Relaxed structures: amorphous Ge30Ga9Si7Se54

A learned potential made each cell by melting and quenching, and set its density. DFT then relaxed only the atoms.

A cell of the glass (Ga8Ge24Se43Si5), relaxed in r2SCAN-D3:
80
Lattice="12.9739 0 0 0 12.9739 0 0 0 12.9739" pbc="T T T"
Ge 2.377 11.718 0.042
Si 8.544 5.118 0.098
Se 10.655 6.024 0.241
Ge 11.891 3.923 0.444
Se 9.262 12.527 0.751
Se 4.049 7.424 1.137
Se 1.189 4.446 1.169
Ge 5.542 12.955 1.181
Se 3.259 0.827 1.306
Ge 9 9.51 1.304
Ge 8.834 1.814 1.411
Ga 11.527 12.244 1.465
Ga 0.242 8.879 1.86
Se 5.967 10.806 2.126
Se 7.604 5.306 2.16
Se 1.875 10.651 2.318
Ga 4.006 9.525 2.392
Se 6.739 1.542 2.55
Ge 10.924 2.702 2.466
Se 11.221 10.042 2.478
Ge 9.011 7.255 2.702
Se 12.298 0.863 2.983
Ge 2.798 6.535 3.187
Ge 3.926 4.226 3.558
Se 0.349 7.256 3.685
Ge 10.851 6.214 4.184
Se 3.753 8.388 4.542
Se 7.902 8.35 4.594
Ge 11.314 3.771 4.709
Se 2.01 3.91 5.176
Se 5.706 4.961 5.181
Ge 4.091 12.317 5.227
Se 1.817 0.285 5.429
Ga 5.907 7.402 5.419
Se 9.054 3.028 5.543
Se 0.283 10.415 5.713
Se 8.091 12.366 6.054
Se 4.967 1.577 6.274
Si 2.71 2.078 6.415
Ga 10.859 6.618 6.651
Se 11.718 0.865 6.768
Si 9.427 1.12 6.752
Ge 12.299 8.659 7.058
Si 12.303 11.705 7.316
Se 4.309 10.979 7.413
Ge 4.675 5.274 7.457
Ge 2.041 5.049 7.568
Se 5.296 7.573 7.732
Se 12.017 4.799 7.77
Se 8.845 7.023 7.908
Se 10.717 10.257 8.091
Si 7.204 12.607 8.192
Ge 4.855 0.276 8.514
Se 2.044 2.706 8.467
Se 1.172 8.238 8.664
Ga 2.436 10.268 8.785
Se 8.703 1.241 8.936
Se 6.141 3.927 8.905
Se 0.827 12.128 9.104
Se 7.447 10.562 9.27
Ge 8.697 5.094 9.351
Ge 11.314 5.547 10.005
Ge 12.139 8.501 10.549
Se 3.064 5.761 10.683
Se 3.846 9.581 10.74
Ge 12.039 11.083 10.688
Ga 5.431 4.868 11.009
Ge 9.429 11.655 11.023
Se 12.478 3.503 11.056
Se 7.413 6.354 11.421
Ge 6.3 10.371 11.534
Ge 3.693 1.766 11.833
Se 6.091 12.853 11.829
Se 9.702 9.264 11.886
Ge 1.945 3.777 11.961
Ga 2.851 7.801 12.017
Se 8.623 2.989 12.273
Se 0.046 12.518 12.541
Se 0.524 7.854 12.643
Se 5.038 3.52 12.9

A cell of the glass (Ga6Ge24Se43Si6), relaxed in r2SCAN-D3:
79
Lattice="12.9308 0 0 0 12.9308 0 0 0 12.9308" pbc="T T T"
Ge 1.251 8.403 0.22
Si 3.665 5.231 1.12
Ge 11.085 3.194 1.256
Ge 7.393 4.918 1.279
Se 1.356 5.322 1.252
Se 9.818 5.261 1.332
Ge 6.233 2.708 1.409
Se 4.518 7.426 1.408
Se 10.516 10.794 1.471
Ge 11.177 8.165 1.806
Ge 0.283 11.119 2.236
Se 6.778 11.56 2.381
Ge 4.526 0.158 2.468
Ga 0.127 3.767 2.729
Se 0.578 8.632 2.702
Ge 9.081 12.225 2.735
Ge 9.602 1.755 2.781
Se 4.495 3.951 2.778
Se 3.221 10.955 2.872
Se 0.847 1.503 3.001
Ge 6.404 6.635 2.957
Se 8.249 8.232 3.085
Se 7.517 2.524 3.55
Se 12.767 5.139 4.635
Se 3.125 7.107 5.021
Se 9.183 11.487 5.046
Se 3.986 0.808 5.057
Se 10.54 1.955 5.077
Si 8.215 9.26 5.103
Ge 2.761 11.692 5.084
Ge 0.099 1.593 5.248
Si 5.408 7.069 5.193
Se 0.305 12.048 5.603
Se 6.116 9.152 5.957
Se 10.047 8.815 6.394
Ga 9.126 0.639 6.589
Ge 0.29 3.79 6.575
Se 9.298 5.024 6.656
Ge 5.662 12.67 6.714
Se 7.081 1.875 6.785
Se 2.728 3.635 6.77
Se 5.661 5.577 6.916
Si 3.372 5.771 6.89
Se 2.972 10.61 7.255
Ge 0.568 8.049 7.47
Si 9.639 6.973 7.674
Si 0.958 11.665 7.901
Ge 11.098 4.178 8.297
Se 10.139 0.154 8.639
Se 4.452 0.661 8.732
Se 11.667 6.7 8.778
Se 2.455 6.768 8.804
Se 0.841 0.754 8.86
Se 12.673 10.034 8.899
Se 8.036 7.387 9.229
Se 7.032 11.013 9.181
Ge 6.464 2.151 9.257
Ge 4.636 8.169 9.452
Ge 8.053 0.24 9.851
Se 3.204 10.023 10.168
Ga 4.86 11.702 10.206
Ge 8.815 9.544 10.331
Se 9.236 3.451 10.773
Se 12.685 4.576 11.036
Ge 12.678 0.55 11.22
Ge 9.463 5.851 11.527
Ge 11.823 10.839 11.636
Ge 11.332 2.701 11.673
Se 3.902 4.506 11.913
Se 6.959 5.68 11.949
Ga 5.491 7.719 11.889
Se 8.891 12.839 12.077
Ga 1.628 3.746 12.202
Se 11.826 8.12 12.321
Se 7.467 9.227 12.448
Se 4.941 12.683 12.367
Se 1.554 1.417 12.596
Se 1.125 10.958 12.781
Ga 6.98 11.594 12.871

A cell of the glass (Ga8Ge24Se44Si6), relaxed in r2SCAN-D3:
82
Lattice="13.0794 0 0 0 13.0794 0 0 0 13.0794" pbc="T T T"
Se 0.157 1.336 0.066
Se 9.499 2.357 0.221
Ge 6.691 5.211 0.215
Se 6.858 12.135 0.428
Ge 11.059 4.653 1.241
Si 9.709 7.599 1.411
Se 6.362 2.495 1.615
Se 2.876 3.643 1.675
Ga 4.753 5.292 1.783
Se 8.445 5.697 1.939
Ge 0.752 7.2 1.993
Se 8.595 9.455 2.001
Ge 0.783 9.784 2.267
Se 11.697 10.61 2.286
Se 3.4 7.32 2.382
Si 5.843 12.011 2.479
Se 3.733 12.862 2.632
Se 5.226 9.833 2.678
Se 11.375 6.913 2.825
Ga 4.332 2.09 2.919
Se 12.366 3.314 2.897
Ge 1.07 4.829 2.912
Ge 7.071 8.211 3.434
Se 5.621 5.314 4.089
Se 10.473 0.939 4.295
Se 7.114 12.587 4.324
Ge 1.857 10.689 4.383
Si 3.654 6.367 4.458
Ge 7.441 2.142 4.557
Ge 11.185 9.913 4.659
Se 1.009 12.826 4.948
Se 1.862 5.131 5.129
Se 4.963 2.368 5.217
Ge 4.209 10.339 5.193
Se 0.381 9.001 5.297
Ge 11.754 12.263 5.354
Ge 4.917 12.878 5.66
Se 4.046 7.906 6.078
Se 7.974 8.888 6.176
Si 10.258 1.671 6.479
Se 11.379 3.591 6.885
Se 8.065 2.124 6.976
Ge 9.359 4.996 7.345
Se 11.144 6.909 7.417
Ge 10.113 9.291 7.495
Ge 1.945 8.561 7.562
Se 3.05 10.833 7.649
Se 11.056 12.903 7.585
Se 6.338 12.533 7.858
Se 3.519 2.533 8.133
Si 6.791 8.687 8.118
Se 1.434 5.575 8.536
Se 6.097 6.545 8.507
Ge 5.238 10.491 8.686
Ga 4.918 0.972 9.244
Ge 12.452 6.418 9.458
Se 8.465 9.343 9.609
Ga 2.652 3.942 9.815
Se 12.783 8.887 9.902
Se 1.259 12.915 9.905
Ge 9.238 5.062 9.977
Se 11.632 2.455 10.139
Se 3.342 8.51 10.326
Ga 5.013 6.675 10.636
Ge 3.599 12.551 10.647
Se 6.906 1.62 10.77
Ge 0.925 2.172 10.838
Ga 8.636 7.235 10.913
Ge 4.795 10.389 11.216
Ge 11.375 4.969 11.31
Se 4.169 4.651 11.486
Ga 8.014 3.734 11.618
Ge 1.277 8.578 11.612
Se 10.803 12.177 11.749
Ga 0.084 12.218 11.952
Si 11.113 1.335 12.1
Se 6.579 7.51 12.309
Se 10.521 7.853 12.416
Se 3.506 1 12.521
Ge 5.846 1.1 12.849
Se 1.045 6.565 12.757
Se 1.552 10.539 13.028

A cell of the glass (Ga8Ge24Se43Si5), relaxed in r2SCAN-D3:
80
Lattice="12.9739 0 0 0 12.9739 0 0 0 12.9739" pbc="T T T"
Ge 9.28 8.876 0.248
Se 1.806 10.869 0.255
Se 0.468 3.557 0.353
Ge 11.875 1.818 0.819
Ge 6.738 10.532 0.913
Ga 3.076 12.777 1.113
Ge 9.967 3.3 1.341
Se 3.874 4.124 1.366
Se 5.114 8.569 1.357
Ga 11.649 6.748 1.61
Se 0.982 7.403 1.797
Se 7.928 2.157 2.038
Si 1.922 3.305 2.084
Ge 0.546 9.942 2.26
Se 5.14 12.223 2.297
Ge 12.572 12.938 2.464
Se 10.112 8.411 2.603
Se 7.08 5.577 2.745
Se 1.874 1.031 2.909
Ge 9.074 12.915 2.938
Se 10.933 4.823 2.976
Ga 4.658 10.027 3.305
Ga 9.116 6.443 3.579
Ge 4.026 5.062 3.687
Si 7.195 3.571 3.848
Se 1.511 4.376 4.028
Se 2.388 10.065 4.117
Se 11.048 1.028 4.243
Ge 1.957 7.496 4.185
Se 5.177 2.883 4.535
Se 6.469 9.092 4.595
Se 7.373 12.906 4.776
Se 8.8 3.378 5.388
Se 10.163 10.562 5.44
Ga 7.658 10.749 5.838
Se 9.426 6.583 5.936
Ge 0.296 7.51 6.192
Si 11.025 12.664 6.195
Se 4.213 12.792 6.345
Ge 1.134 1.709 6.463
Ge 10.891 8.352 6.645
Ge 7.661 1.563 6.681
Se 0.171 12.381 6.838
Se 12.233 3.519 6.942
Ge 6.81 6.437 6.891
Ge 3.56 4.068 7.129
Ge 1.015 5.261 7.169
Ge 4.273 10.452 7.375
Se 9.757 0.674 7.748
Se 1.265 8.993 7.766
Se 4.241 6.456 7.971
Se 6.994 10.633 8.155
Ga 7.695 8.272 8.407
Si 3.862 0.381 8.488
Se 7.779 4.585 8.514
Se 2.355 2.138 8.754
Ge 11.301 5.018 8.758
Ge 5.52 3.478 8.888
Se 10.173 8.424 8.904
Se 3.169 11.459 9.423
Se 5.909 1.047 9.49
Se 0.627 5.619 9.617
Ge 0.515 8.168 9.965
Ga 4.639 6.69 10.285
Se 10.497 3.196 10.496
Se 12.363 12.852 10.509
Ge 7.521 5.364 10.813
Se 6.872 7.697 10.796
Ge 10.299 11.357 10.757
Se 5.314 4.432 11.25
Se 2.817 7.738 11.396
Si 11.016 1.165 11.691
Se 5.628 10.927 11.688
Se 8.997 0.259 12.042
Ge 5.589 0.628 12.053
Se 3.238 1.122 12.142
Ge 9.542 4.616 12.206
Se 10.823 6.648 12.274
Ga 3.777 9.607 12.592
Se 11.185 10.249 12.884

A cell of the glass (Ga6Ge24Se43Si6), relaxed in r2SCAN-D3:
79
Lattice="12.9308 0 0 0 12.9308 0 0 0 12.9308" pbc="T T T"
Ge 6.881 0.82 0.117
Se 3.85 7.373 0.324
Ge 3.885 3.854 0.407
Se 7.67 5.992 1.034
Ge 4.647 9.654 1.313
Ge 9.724 7.488 1.39
Se 1.647 4.443 1.616
Se 0.452 7.978 1.588
Ge 8.166 9.458 1.73
Ga 9.353 11.674 1.847
Si 2.188 6.758 1.889
Se 7.215 2.481 2.104
Ga 9.525 3.369 2.075
Se 11.614 10.947 2.22
Se 11.416 2.03 2.501
Ge 5.819 6.363 2.76
Se 1.638 0.74 3.082
Se 6.229 8.868 3.189
Se 5.264 12.602 3.553
Si 2.412 4.367 3.849
Se 4.37 3.233 3.875
Ge 10.322 7.113 3.862
Ge 9.223 4.899 4.019
Se 3 6.568 4.085
Si 3.601 1.072 4.176
Ge 7.087 1.159 4.167
Se 8.928 12.507 4.178
Ga 10.625 1.368 4.561
Ge 12.723 7.066 4.583
Se 7.022 5.482 4.834
Si 0.994 1.458 5.188
Se 9.093 8.701 5.215
Se 0.017 9.489 5.247
Se 0.743 3.781 5.264
Se 9.692 3.267 5.867
Se 12.177 0.448 6.121
Se 2.878 0.891 6.336
Ga 7.585 2.085 6.523
Ge 7.968 7.127 6.697
Ge 7.631 10.908 6.837
Se 5.414 7.99 6.967
Ge 11.255 10.281 7.077
Ge 12.404 6.602 7.177
Ga 1.512 9.319 7.152
Se 5.369 12.01 7.397
Ge 3.969 10.018 7.556
Se 6.078 3.415 7.768
Se 8.545 0.231 7.914
Se 1.728 7.089 7.92
Se 11.063 8.184 8.487
Se 0.391 10.978 8.509
Ge 11.807 4.976 8.977
Se 7.948 9.589 9.047
Se 12.756 2.848 9.215
Si 6.001 8.417 9.157
Se 9.451 4.782 9.375
Ge 6.012 1.928 9.617
Ge 6.752 12.416 9.554
Se 2.259 0.477 9.74
Se 4.183 9.57 9.92
Se 6.316 6.433 10.218
Ge 12.899 9.001 10.189
Ge 3.761 2.089 10.604
Ge 9.61 2.666 10.77
Se 2.985 4.351 11.016
Se 12.627 6.044 11.093
Se 10.943 9.984 11.437
Ge 0.419 3.585 11.504
Se 7.104 2.951 11.558
Ge 10.144 6.3 11.723
Si 1.626 0.109 11.91
Se 12.408 0.652 12.362
Ga 6.361 7.258 12.417
Se 1.708 10.865 12.596
Se 6.701 9.649 12.651
Se 9.175 0.058 12.806
Se 10.421 4 12.82
Se 3.51 1.248 12.925
Ge 12.265 11.218 12.917

A cell of the glass (Ga8Ge24Se43Si5), relaxed in r2SCAN-D3:
80
Lattice="12.9739 0 0 0 12.9739 0 0 0 12.9739" pbc="T T T"
Se 9.015 0.18 0.205
Ge 1.525 11.316 0.513
Se 4.486 5.084 0.638
Se 2.966 0.431 0.7
Se 7.745 5.911 0.751
Ge 5.668 7.22 0.869
Ge 12.405 3.652 1.005
Se 1.27 7.479 1.416
Ge 11.918 1.234 1.749
Se 5.997 2.08 1.651
Ge 11.936 6.218 1.917
Ge 5.133 12.785 2.067
Ge 8.218 9.94 2.317
Ge 9.466 1.027 2.536
Ge 5.954 8.399 3.047
Se 9.588 4.187 3.084
Se 3.822 9.899 3.082
Se 0.616 0.12 3.198
Ge 8.365 6.273 3.24
Se 9.79 8.183 3.21
Se 1.742 3.593 3.428
Ga 2.049 8.278 3.583
Se 9.886 11.769 3.636
Se 12.869 9.371 4.22
Se 4.158 0.509 4.321
Se 5.492 4.395 4.402
Ga 12.026 11.887 4.617
Ge 6.453 6.613 4.895
Ge 1.699 1.639 4.998
Si 4.183 11.297 5.043
Si 1.493 5.097 5.111
Se 12.24 5.933 5.073
Se 2.954 6.815 5.17
Ga 9.27 3.209 5.274
Se 7.628 1.485 5.517
Se 11.497 2.401 5.915
Se 6.168 10.732 5.97
Si 6.597 3.419 6.141
Si 12.458 8.071 6.101
Se 2.71 11.093 6.724
Se 8.325 4.75 6.875
Ge 9.742 10.766 6.979
Se 12.13 11.714 7.036
Se 1.537 4.011 7.08
Se 10.386 8.271 7.057
Ge 12.091 4.523 7.298
Se 4.971 2.995 7.683
Se 0.867 8.069 7.826
Ga 11.465 0.947 7.89
Ge 4.8 11 8.026
Se 5.189 6.66 8.427
Ge 5.843 1.167 9.133
Ge 3.558 4.917 9.314
Ge 11.734 7.762 9.264
Se 9.684 0.449 9.477
Se 0.136 1.788 9.519
Ge 9.304 10.861 9.578
Ge 3.903 8.477 9.883
Se 8.805 6.816 9.986
Se 3.555 1.31 10.067
Se 11.618 10.107 10.267
Ge 12.642 4.234 10.518
Ge 6.513 6.418 10.465
Se 2.136 6.957 10.735
Se 7.012 2.768 10.933
Ga 11.368 1.146 11.131
Ga 5.159 4.411 11.245
Se 2.439 10.895 11.194
Si 3.772 12.682 11.619
Se 5.713 8.47 11.715
Se 5.954 12.063 11.876
Se 10.769 3.345 12.029
Ga 9.154 7.295 12.291
Se 1.369 3.715 12.423
Se 11.518 6.841 12.503
Ge 6.941 1.153 12.707
Se 8.91 9.631 12.782
Ge 11.463 9.558 12.79
Ga 2.363 5.915 12.876
Se 12.25 12.615 12.85
